Relaxed structures from a DFT study of the ligand transfer F* + SiCl2(CH3)2 → Cl* + SiFCl(CH3)2, which hands Cl to a top Al atom (originally bonded to 3 O and 3 F) on fluorinated α-Al2O3(0001), with 15.3 F per nm²

They can include metastable forms and reference structures, such as a clean host or a free molecule. Learned potentials proposed many of the starting structures, and made any amorphous part.

A slab (42 Al, 2 C, 2 Cl, 42 F, 6 H, 42 O and 1 Si atoms), relaxed in r2SCAN+rVV10 with the first 28 atoms held:
137
Lattice="12.5758 0 0 -6.2879 10.891 0 0 0 25" pbc="T T F"
F 10.91 0.639 6
F 1.387 1.123 6.001
F 3.873 1.349 6.001
F 6.419 2.195 6.001
F 9.472 2.679 6
F -0.618 2.905 6
F 1.928 3.751 6
F 4.981 4.235 6
F 7.466 4.461 6
F -2.563 5.307 6
F 0.489 5.791 6
F 2.975 6.017 6
F 5.521 6.863 6
F -4.002 7.347 6
F -1.516 7.573 6
F 1.03 8.419 6.001
F 4.082 8.903 6
F 6.568 9.129 6
F -3.462 9.975 6
F -0.409 10.459 6
F 2.077 10.684 6
Al 5.391 1.038 6.824
Al 0.899 2.593 6.824
Al 8.984 4.149 6.824
Al 4.492 5.705 6.824
Al 0.001 7.261 6.824
Al -4.491 8.817 6.824
Al 3.594 10.373 6.824
Al 2.696 0.519 7.153
Al 10.78 2.074 7.152
Al 6.289 3.631 7.153
Al 1.798 5.186 7.152
Al -2.694 6.743 7.152
Al 5.391 8.298 7.153
Al 0.899 9.854 7.152
O 4.281 0.076 8.065
O 6.779 0.556 8.066
O 9.605 0.924 8.065
O -0.212 1.632 8.066
O 2.287 2.112 8.066
O 5.114 2.48 8.066
O 7.873 3.188 8.066
O 10.371 3.668 8.066
O 0.622 4.036 8.065
O 3.382 4.743 8.066
O 5.88 5.224 8.066
O 8.706 5.592 8.066
O -1.11 6.3 8.065
O 1.389 6.779 8.065
O 4.215 7.147 8.065
O 6.975 7.855 8.066
O -3.103 8.335 8.065
O -0.276 8.703 8.066
O 2.483 9.412 8.065
O 4.981 9.892 8.066
O -4.768 10.259 8.066
Al 0.001 0 8.885
Al 8.085 1.556 8.879
Al 3.594 3.112 8.882
Al -0.897 4.668 8.88
Al 7.187 6.224 8.882
Al 2.696 7.779 8.88
Al -1.796 9.335 8.881
Al 5.39 1.037 9.425
Al 0.9 2.593 9.425
Al 8.983 4.151 9.425
Al 4.492 5.704 9.425
Al 0.001 7.261 9.425
Al -4.491 8.817 9.426
Al 3.595 10.372 9.425
O 8.363 0.113 10.243
O 11.188 0.482 10.242
O 1.111 0.962 10.242
O 3.871 1.669 10.241
O 6.697 2.038 10.242
O 9.197 2.517 10.241
O -0.621 3.226 10.239
O 2.206 3.594 10.242
O 4.705 4.073 10.242
O 7.463 4.78 10.242
O -2.286 5.151 10.242
O 0.214 5.629 10.241
O 2.971 6.335 10.242
O 5.798 6.705 10.242
O 8.299 7.185 10.242
O -1.519 7.892 10.242
O 1.307 8.261 10.241
O 3.806 8.739 10.24
O 6.564 9.448 10.242
O -3.181 9.817 10.239
O -0.682 10.297 10.241
Al 2.697 0.518 11.162
Al 10.782 2.075 11.153
Al 6.288 3.631 11.163
Al 1.797 5.185 11.163
Al -2.694 6.743 11.164
Al 5.39 8.298 11.162
Al 0.898 9.853 11.161
Al 0.004 0 11.486
Al 8.084 1.557 11.474
Al 3.593 3.111 11.478
Al -0.897 4.67 11.474
Al 7.187 6.225 11.478
Al 2.695 7.777 11.474
Al -1.796 9.336 11.477
F 7.062 0.4 12.314
F 9.6 1.246 12.313
F -0.489 1.474 12.308
F 2.564 1.955 12.309
F 5.109 2.798 12.31
F 7.6 3.024 12.311
F -1.929 3.513 12.307
F 0.615 4.353 12.311
F 3.108 4.58 12.311
F 6.158 5.069 12.311
F 8.701 5.91 12.311
F -1.383 6.136 12.311
F 1.666 6.624 12.31
F 4.209 7.466 12.311
F 6.699 7.694 12.309
F -2.825 8.181 12.31
F -0.28 9.022 12.31
F 2.21 9.246 12.308
F 5.249 9.737 12.304
F -4.763 10.567 12.297
F -2.277 10.806 12.308
H 3.485 10.377 14.187
H 10.797 2.461 14.612
Cl -5.947 10.818 15.243
C 3.504 10.255 15.27
H 3.716 9.209 15.494
C 10.813 2.267 15.686
H 2.516 10.501 15.666
Si 11.075 0.467 16.007
H 9.863 2.593 16.113
H -0.963 2.859 16.132
Cl 11.14 0.157 18.04

A slab (42 Al, 2 C, 2 Cl, 42 F, 6 H, 42 O and 1 Si atoms), relaxed in r2SCAN+rVV10 with the first 28 atoms held:
137
Lattice="12.5758 0 0 -6.2879 10.891 0 0 0 25" pbc="T T F"
F 10.91 0.639 6
F 1.387 1.123 6.001
F 3.873 1.349 6.001
F 6.419 2.195 6.001
F 9.472 2.679 6
F -0.618 2.905 6
F 1.928 3.751 6
F 4.981 4.235 6
F 7.466 4.461 6
F -2.563 5.307 6
F 0.489 5.791 6
F 2.975 6.017 6
F 5.521 6.863 6
F -4.002 7.347 6
F -1.516 7.573 6
F 1.03 8.419 6.001
F 4.082 8.903 6
F 6.568 9.129 6
F -3.462 9.975 6
F -0.409 10.459 6
F 2.077 10.684 6
Al 5.391 1.038 6.824
Al 0.899 2.593 6.824
Al 8.984 4.149 6.824
Al 4.492 5.705 6.824
Al 0.001 7.261 6.824
Al -4.491 8.817 6.824
Al 3.594 10.373 6.824
Al 2.696 0.519 7.153
Al 10.78 2.074 7.153
Al 6.289 3.63 7.153
Al 1.797 5.186 7.153
Al -2.694 6.742 7.153
Al 5.39 8.299 7.153
Al 0.899 9.854 7.153
O 4.28 0.076 8.066
O 6.778 0.556 8.066
O 9.605 0.924 8.066
O -0.211 1.632 8.066
O 2.287 2.112 8.066
O 5.113 2.48 8.066
O 7.873 3.188 8.066
O 10.371 3.668 8.066
O 0.622 4.036 8.066
O 3.382 4.744 8.066
O 5.88 5.223 8.065
O 8.707 5.591 8.065
O -1.11 6.3 8.066
O 1.388 6.78 8.066
O 4.215 7.147 8.066
O 6.975 7.855 8.065
O -3.103 8.336 8.066
O -0.276 8.703 8.066
O 2.483 9.411 8.066
O 4.982 9.891 8.065
O -4.768 10.259 8.066
Al 0.001 0 8.882
Al 8.086 1.556 8.882
Al 3.594 3.112 8.881
Al -0.897 4.668 8.881
Al 7.187 6.224 8.877
Al 2.696 7.78 8.882
Al -1.795 9.336 8.882
Al 5.391 1.037 9.426
Al 0.899 2.593 9.426
Al 8.984 4.149 9.425
Al 4.491 5.706 9.425
Al 0.001 7.261 9.426
Al -4.49 8.818 9.425
Al 3.594 10.373 9.426
O 8.361 0.113 10.242
O 11.189 0.484 10.24
O 1.113 0.961 10.242
O 3.871 1.669 10.242
O 6.697 2.038 10.242
O 9.197 2.517 10.242
O -0.621 3.225 10.242
O 2.206 3.594 10.241
O 4.706 4.074 10.242
O 7.463 4.78 10.241
O -2.286 5.15 10.242
O 0.214 5.629 10.242
O 2.971 6.336 10.241
O 5.8 6.706 10.24
O 8.3 7.185 10.241
O -1.519 7.892 10.242
O 1.307 8.262 10.242
O 3.806 8.74 10.24
O 6.566 9.447 10.241
O -3.183 9.818 10.242
O -0.684 10.296 10.242
Al 2.695 0.518 11.164
Al 10.78 2.074 11.164
Al 6.289 3.629 11.161
Al 1.797 5.187 11.162
Al -2.692 6.743 11.162
Al 5.39 8.3 11.163
Al 0.9 9.854 11.165
Al 0 0 11.478
Al 8.086 1.556 11.477
Al 3.593 3.111 11.475
Al -0.897 4.667 11.477
Al 7.188 6.225 11.468
Al 2.695 7.781 11.477
Al -1.796 9.336 11.477
F 7.055 0.402 12.31
F 9.6 1.243 12.311
F -0.486 1.469 12.311
F 2.565 1.957 12.311
F 5.108 2.804 12.314
F 7.598 3.025 12.311
F -1.927 3.513 12.311
F 0.618 4.355 12.31
F 3.108 4.58 12.309
F 6.161 5.072 12.313
F 8.699 5.911 12.311
F -1.385 6.136 12.311
F 1.669 6.623 12.313
F 4.212 7.458 12.304
F 6.701 7.688 12.312
F -2.826 8.18 12.311
F -0.281 9.021 12.311
F 2.21 9.249 12.31
F 5.253 9.737 12.299
F -4.772 10.576 12.31
F -2.281 10.804 12.311
H 4.552 5.692 14.192
H 7.561 6.665 14.694
C 4.398 5.693 15.271
Cl 5.088 8.791 15.408
H 3.358 5.954 15.471
H 4.579 4.684 15.649
C 7.336 6.572 15.758
H 7.605 5.565 16.083
Si 5.545 6.894 16.077
H 7.958 7.285 16.3
Cl 5.224 6.858 18.11

A slab (42 Al, 2 C, 2 Cl, 42 F, 6 H, 42 O and 1 Si atoms), relaxed in r2SCAN+rVV10 with the first 28 atoms held:
137
Lattice="12.5758 0 0 -6.2879 10.891 0 0 0 25" pbc="T T F"
F 10.91 0.639 6
F 1.387 1.123 6.001
F 3.873 1.349 6.001
F 6.419 2.195 6.001
F 9.472 2.679 6
F -0.618 2.905 6
F 1.928 3.751 6
F 4.981 4.235 6
F 7.466 4.461 6
F -2.563 5.307 6
F 0.489 5.791 6
F 2.975 6.017 6
F 5.521 6.863 6
F -4.002 7.347 6
F -1.516 7.573 6
F 1.03 8.419 6.001
F 4.082 8.903 6
F 6.568 9.129 6
F -3.462 9.975 6
F -0.409 10.459 6
F 2.077 10.684 6
Al 5.391 1.038 6.824
Al 0.899 2.593 6.824
Al 8.984 4.149 6.824
Al 4.492 5.705 6.824
Al 0.001 7.261 6.824
Al -4.491 8.817 6.824
Al 3.594 10.373 6.824
Al 2.696 0.519 7.153
Al 10.78 2.074 7.153
Al 6.289 3.63 7.153
Al 1.797 5.186 7.153
Al -2.694 6.742 7.152
Al 5.39 8.298 7.153
Al 0.899 9.854 7.153
O 4.28 0.076 8.066
O 6.778 0.556 8.066
O 9.605 0.924 8.066
O -0.212 1.632 8.066
O 2.287 2.112 8.066
O 5.113 2.48 8.066
O 7.873 3.188 8.066
O 10.371 3.668 8.065
O 0.622 4.036 8.066
O 3.381 4.744 8.066
O 5.88 5.224 8.065
O 8.707 5.592 8.065
O -1.11 6.299 8.066
O 1.388 6.779 8.066
O 4.215 7.147 8.066
O 6.975 7.855 8.065
O -3.103 8.336 8.066
O -0.276 8.703 8.065
O 2.483 9.411 8.066
O 4.982 9.891 8.066
O -4.768 10.259 8.066
Al 0.001 0 8.881
Al 8.086 1.556 8.885
Al 3.594 3.111 8.881
Al -0.898 4.668 8.881
Al 7.187 6.224 8.88
Al 2.696 7.78 8.881
Al -1.795 9.335 8.88
Al 5.391 1.037 9.425
Al 0.899 2.593 9.425
Al 8.982 4.148 9.425
Al 4.492 5.705 9.425
Al 0.001 7.26 9.425
Al -4.49 8.817 9.425
Al 3.594 10.373 9.426
O 8.362 0.113 10.241
O 11.19 0.482 10.241
O 1.113 0.961 10.242
O 3.87 1.668 10.242
O 6.696 2.038 10.241
O 9.196 2.517 10.241
O -0.621 3.224 10.242
O 2.205 3.594 10.243
O 4.705 4.073 10.241
O 7.463 4.782 10.24
O -2.286 5.15 10.242
O 0.214 5.628 10.242
O 2.972 6.336 10.242
O 5.799 6.706 10.24
O 8.299 7.185 10.242
O -1.52 7.891 10.241
O 1.307 8.261 10.241
O 3.807 8.74 10.241
O 6.566 9.448 10.241
O -3.184 9.817 10.242
O -0.685 10.294 10.24
Al 2.696 0.519 11.162
Al 10.778 2.074 11.163
Al 6.288 3.631 11.16
Al 1.798 5.187 11.162
Al -2.694 6.742 11.161
Al 5.391 8.297 11.161
Al 0.898 9.854 11.161
Al 0.001 0.001 11.477
Al 8.084 1.556 11.483
Al 3.594 3.112 11.476
Al -0.898 4.666 11.475
Al 7.187 6.223 11.475
Al 2.696 7.781 11.477
Al -1.797 9.335 11.475
F 7.046 0.399 12.302
F 9.601 1.242 12.306
F -0.484 1.469 12.311
F 2.566 1.957 12.312
F 5.109 2.799 12.311
F 7.601 3.033 12.303
F -1.926 3.513 12.313
F 0.616 4.355 12.312
F 3.108 4.579 12.312
F 6.156 5.07 12.309
F 8.701 5.91 12.311
F -1.384 6.135 12.312
F 1.668 6.625 12.312
F 4.211 7.467 12.311
F 6.702 7.691 12.31
F -2.824 8.18 12.311
F -0.283 9.019 12.311
F 2.207 9.248 12.31
F 5.262 9.733 12.306
F -4.773 10.578 12.312
F -2.282 10.803 12.311
Cl 3.991 10.425 15.115
Cl 7.748 1.698 15.248
Si 9.063 0.595 16.388
H 10.641 2.447 16.699
H 1.236 9.614 16.766
C 10.104 1.77 17.364
C 1.804 10.289 17.407
H 10.834 1.226 17.966
H 9.479 2.367 18.031
H 2.473 9.69 18.029
H 1.104 10.816 18.057

A slab (42 Al, 1 Cl, 41 F and 42 O atoms), relaxed in r2SCAN+rVV10 with the first 28 atoms held:
126
Lattice="12.5758 0 0 -6.2879 10.891 0 0 0 25" pbc="T T F"
F 10.91 0.639 6
F 1.387 1.123 6.001
F 3.873 1.349 6.001
F 6.419 2.195 6.001
F 9.472 2.679 6
F -0.618 2.905 6
F 1.928 3.751 6
F 4.981 4.235 6
F 7.466 4.461 6
F -2.563 5.307 6
F 0.489 5.791 6
F 2.975 6.017 6
F 5.521 6.863 6
F -4.002 7.347 6
F -1.516 7.573 6
F 1.03 8.419 6.001
F 4.082 8.903 6
F 6.568 9.129 6
F -3.462 9.975 6
F -0.409 10.459 6
F 2.077 10.684 6
Al 5.391 1.038 6.824
Al 0.899 2.593 6.824
Al 8.984 4.149 6.824
Al 4.492 5.705 6.824
Al 0.001 7.261 6.824
Al -4.491 8.817 6.824
Al 3.594 10.373 6.824
Al 6.288 3.623 7.149
Al -2.685 6.742 7.144
Al 0.895 9.857 7.144
Al 2.672 0.515 7.166
Al 10.799 2.057 7.164
Al 1.798 5.181 7.15
Al 5.393 8.328 7.158
O 9.57 0.931 8.037
O 2.307 2.136 8.035
O 6.982 7.823 8.037
O 4.277 0.077 8.072
O 6.766 0.556 8.063
O -0.206 1.636 8.081
O 5.118 2.487 8.069
O 7.871 3.19 8.065
O 10.371 3.667 8.077
O 0.628 4.047 8.066
O 3.391 4.755 8.073
O 5.88 5.229 8.084
O 8.723 5.586 8.065
O -1.11 6.293 8.074
O 1.387 6.776 8.069
O 4.229 7.151 8.096
O -3.098 8.316 8.075
O -0.281 8.698 8.068
O 2.463 9.41 8.052
O 4.972 9.895 8.081
O -4.767 10.241 8.079
Al 7.213 6.222 8.807
Al 8.069 1.553 8.874
Al 3.591 3.112 8.874
Al -0.883 4.657 8.884
Al 2.679 7.791 8.866
Al -1.799 9.336 8.88
Al 0.005 0.009 9.119
Al 5.376 1.032 9.423
Al 0.909 2.575 9.412
Al 9.011 4.111 9.418
Al 4.49 5.709 9.439
Al -0.008 7.255 9.43
Al -4.488 8.822 9.4
Al 3.578 10.42 9.379
O 8.336 0.108 10.228
O 11.119 0.475 10.201
O 1.174 1.001 10.185
O 3.871 1.681 10.242
O 6.688 2.025 10.245
O 9.197 2.497 10.246
O -0.612 3.216 10.249
O 2.211 3.612 10.237
O 7.461 4.726 10.215
O 3.744 8.775 10.209
O 6.595 9.354 10.187
O -3.186 9.802 10.247
O -0.687 10.292 10.24
O 4.715 4.086 10.26
O -2.31 5.143 10.274
O 0.202 5.628 10.26
O 2.979 6.343 10.258
O 5.826 6.745 10.343
O 8.292 7.168 10.276
O -1.52 7.887 10.259
O 1.297 8.249 10.254
Al 5.322 8.448 10.949
Al 2.614 0.518 11.105
Al 10.837 1.974 11.119
Al 6.265 3.576 11.165
Al 1.79 5.18 11.168
Al -2.675 6.754 11.182
Al 0.897 9.852 11.156
Al 7.228 6.083 11.352
Al 8.111 1.542 11.468
Al 3.569 3.095 11.473
Al -0.915 4.628 11.484
Al 2.702 7.771 11.476
Al -1.801 9.365 11.475
F 4.304 7.526 12.238
F 7.075 0.397 12.315
F 9.621 1.199 12.312
F 2.528 1.946 12.31
F 5.088 2.802 12.329
F 7.594 3.011 12.308
F -1.908 3.436 12.305
F 0.609 4.357 12.326
F 3.1 4.565 12.322
F 6.187 5.088 12.322
F -1.425 6.09 12.345
F 1.701 6.619 12.338
F -2.814 8.195 12.33
F -0.287 9.038 12.317
F 2.224 9.238 12.314
F -2.303 10.835 12.283
F -0.459 1.44 12.418
F 8.616 6.014 12.384
F 5.449 9.558 12.45
F -4.709 10.519 12.415
Al -6.224 10.87 13.117
Cl -6.257 10.852 15.177

A molecule (2 C, 1 Cl, 1 F, 6 H and 1 Si atoms), relaxed in r2SCAN+rVV10:
11
pbc="F F F"
F 0.289 -0.891 -1.825
Si 0.161 -0.55 -0.272
Cl 0.628 -2.277 0.742
C -1.591 -0.096 0.08
H -1.875 0.797 -0.48
H -2.263 -0.907 -0.205
H -1.735 0.107 1.142
C 1.402 0.75 0.141
H 1.378 0.989 1.205
H 2.409 0.413 -0.108
H 1.198 1.665 -0.42
